Relaxed structures: P63/mmc Zn(0001) on Cmcm CrB(111)

12 cells of Zn(0001) on 4 of CrB(111), with [11-20] along [11-2]; the film is strained by −3.2% and −4.8% in the plane and +8.5% along its normal. The learned potential PET-MAD placed the film on the substrate, for up to three pairs of terminations. DFT then relaxed up to 6 Å on each side of the interface, with the rest of the substrate held and the rest of the film rigid, and the same atoms of each slab alone.

The interface (B48Cr48Zn60), relaxed in r2SCAN+rVV10:
156
Lattice="3.0755 4.0279 0 -10.2631 8.0559 0 0 0 36" pbc="T T F"
B -3.604 3.335 6.549
B 0.5 3.335 6.549
B -8.735 7.363 6.549
B -4.632 7.363 6.549
Cr -1.593 3.879 6.863
Cr 2.511 3.879 6.863
Cr -6.724 7.907 6.863
Cr -2.621 7.907 6.863
B -0.546 2.048 7.017
B -5.678 6.075 7.017
B -1.574 6.075 7.017
B -6.706 10.103 7.017
Cr -3.633 5.415 7.146
Cr 0.471 5.415 7.146
Cr -8.764 9.443 7.146
Cr -4.661 9.443 7.146
B -1.532 2.691 8.508
B -6.663 6.719 8.508
B -2.559 6.719 8.508
B -7.691 10.747 8.508
Cr -3.611 3.324 8.704
Cr 0.493 3.324 8.704
Cr -8.742 7.352 8.704
Cr -4.639 7.352 8.704
Cr -0.52 0.855 9.027
Cr -5.651 4.883 9.027
Cr -1.548 4.883 9.027
Cr -6.679 8.911 9.027
B -3.608 5.503 9.224
B 0.495 5.503 9.224
B -8.74 9.531 9.224
B -4.636 9.531 9.224
B 0.503 2.188 10.48
B -4.629 6.216 10.48
B -0.525 6.216 10.48
B -5.657 10.244 10.48
Cr -1.549 2.796 10.638
Cr -6.681 6.824 10.638
Cr -2.577 6.824 10.638
Cr -7.709 10.852 10.638
Cr -3.605 4.368 11.039
Cr 0.499 4.368 11.039
Cr -8.736 8.396 11.039
Cr -4.633 8.396 11.039
B -0.525 0.946 11.199
B -5.656 4.973 11.199
B -1.553 4.973 11.199
B -6.684 9.001 11.199
B -1.549 1.667 12.45
B -6.68 5.695 12.45
B -2.576 5.695 12.45
B -7.708 9.723 12.45
Cr 0.503 2.273 12.609
Cr -4.628 6.301 12.609
Cr -0.525 6.301 12.609
Cr -5.656 10.329 12.609
Cr -1.555 3.857 13.037
Cr 2.549 3.857 13.034
Cr -6.685 7.886 13.034
Cr -2.582 7.884 13.038
B -3.605 4.458 13.182
B 0.498 4.458 13.186
B -8.736 8.486 13.177
B -4.631 8.485 13.188
B 0.507 1.158 14.431
B -4.624 5.184 14.438
B -0.524 5.174 14.446
B -5.652 9.203 14.444
Cr -1.556 1.754 14.613
Cr -6.683 5.779 14.613
Cr -2.575 5.773 14.605
Cr -7.704 9.803 14.599
Cr -3.592 3.326 14.987
Cr 0.513 3.33 14.997
Cr -8.721 7.356 14.977
Cr -4.615 7.359 15.003
B -1.549 3.922 15.181
B 2.547 3.955 15.156
B -6.674 7.95 15.178
B -2.583 7.98 15.165
B -7.705 8.635 16.444
Cr 0.544 1.255 16.521
B -2.579 4.601 16.468
B 1.54 4.651 16.483
Cr -4.59 5.279 16.534
Cr -0.521 5.259 16.546
B -3.588 8.681 16.498
Cr -5.647 9.3 16.545
Cr -7.705 10.83 16.841
Cr -2.575 6.798 16.858
Cr -1.513 2.795 16.975
Cr -6.644 6.828 16.967
B -3.63 3.324 17.1
B -8.762 7.371 17.075
B -4.623 7.449 17.148
B 0.51 3.419 17.157
Zn 2.213 4.618 18.613
Zn -7.754 8.69 18.596
Zn -2.711 4.619 18.657
Zn -2.88 8.647 18.656
Zn 0.933 2.353 19.037
Zn -0.286 4.424 19.094
Zn -4.236 6.424 19.061
Zn -1.319 6.683 19.142
Zn -5.391 8.568 19.055
Zn -6.423 10.815 19.134
Zn -1.891 2.487 19.795
Zn -6.945 6.598 19.784
Zn -9.142 8.677 21.029
Zn -4.084 8.153 21.213
Zn 0.193 3.07 21.442
Zn -3.175 5.732 21.404
Zn -0.665 5.496 21.479
Zn -6.637 8.425 21.822
Zn -7.646 10.734 21.88
Zn -4.746 3.741 21.973
Zn -5.606 6.103 22.043
Zn -1.276 1.021 22.072
Zn -5.136 10.438 22.052
Zn -2.212 3.502 22.178
Zn 0.039 1.633 24.445
Zn -2.44 1.969 24.445
Zn 1.577 3.647 24.445
Zn -0.903 3.983 24.445
Zn -3.382 4.319 24.445
Zn -5.862 4.654 24.445
Zn -1.844 6.333 24.445
Zn -4.324 6.668 24.445
Zn -6.803 7.004 24.445
Zn -9.283 7.34 24.445
Zn -5.265 9.018 24.445
Zn -7.745 9.354 24.445
Zn -1.299 1.069 27.007
Zn 0.239 3.083 27.007
Zn -2.241 3.418 27.007
Zn -4.72 3.754 27.007
Zn -0.703 5.432 27.007
Zn -3.182 5.768 27.007
Zn -5.662 6.104 27.007
Zn -8.141 6.439 27.007
Zn -4.124 8.118 27.007
Zn -6.603 8.453 27.007
Zn -9.083 8.789 27.007
Zn -7.545 10.803 27.007
Zn 0.04 1.632 29.569
Zn -2.439 1.968 29.569
Zn 1.578 3.646 29.569
Zn -0.901 3.982 29.569
Zn -3.381 4.317 29.569
Zn -5.86 4.653 29.569
Zn -1.843 6.331 29.569
Zn -4.323 6.667 29.569
Zn -6.802 7.003 29.569
Zn -9.281 7.338 29.569
Zn -5.264 9.017 29.569
Zn -7.744 9.352 29.569

The strained slab of P63/mmc Zn(0001) alone (Zn60), relaxed in r2SCAN+rVV10:
60
Lattice="3.0755 4.0279 0 -10.2631 8.0559 0 0 0 24" pbc="T T F"
Zn 0.038 1.655 6.924
Zn -2.442 1.991 6.924
Zn 1.575 3.669 6.924
Zn -0.904 4.005 6.924
Zn -3.384 4.34 6.924
Zn -5.863 4.676 6.924
Zn -1.846 6.354 6.924
Zn -4.325 6.69 6.924
Zn -6.805 7.026 6.924
Zn -9.284 7.362 6.924
Zn -5.267 9.04 6.924
Zn -7.746 9.376 6.924
Zn -1.271 1.068 9.459
Zn 0.266 3.082 9.459
Zn -2.213 3.418 9.459
Zn -4.692 3.753 9.459
Zn -0.675 5.432 9.459
Zn -3.155 5.767 9.459
Zn -5.634 6.103 9.459
Zn -8.114 6.439 9.459
Zn -4.096 8.117 9.459
Zn -6.576 8.453 9.459
Zn -9.055 8.788 9.459
Zn -7.517 10.802 9.459
Zn 0.041 1.648 12.003
Zn -2.439 1.984 12.003
Zn 1.578 3.662 12.003
Zn -0.901 3.997 12.003
Zn -3.381 4.333 12.003
Zn -5.86 4.669 12.003
Zn -1.843 6.347 12.003
Zn -4.322 6.683 12.003
Zn -6.801 7.018 12.003
Zn -9.281 7.354 12.003
Zn -5.264 9.032 12.003
Zn -7.743 9.368 12.003
Zn -1.297 1.083 14.565
Zn 0.24 3.097 14.565
Zn -2.239 3.433 14.565
Zn -4.719 3.768 14.565
Zn -0.701 5.447 14.565
Zn -3.181 5.782 14.565
Zn -5.66 6.118 14.565
Zn -8.14 6.454 14.565
Zn -4.122 8.132 14.565
Zn -6.602 8.468 14.565
Zn -9.081 8.803 14.565
Zn -7.543 10.817 14.565
Zn 0.042 1.646 17.127
Zn -2.438 1.982 17.127
Zn 1.58 3.66 17.127
Zn -0.9 3.996 17.127
Zn -3.379 4.332 17.127
Zn -5.859 4.668 17.127
Zn -1.841 6.346 17.127
Zn -4.321 6.681 17.127
Zn -6.8 7.017 17.127
Zn -9.28 7.353 17.127
Zn -5.263 9.031 17.127
Zn -7.742 9.367 17.127
